Relaxed crystal structures

Zr4Ag2O (Fd-3m), relaxed in r2SCAN:
{"group": "Fd-3m", "origin": 2, "cell": {"a": 12.654}, "sites": [["Zr", "16c", 0, 0, 0], ["Zr", "48f", 0.4448, 0.125, 0.125], ["Ag", "32e", 0.2104, 0.2104, 0.2104], ["O", "16d", 0.5, 0.5, 0.5]]}
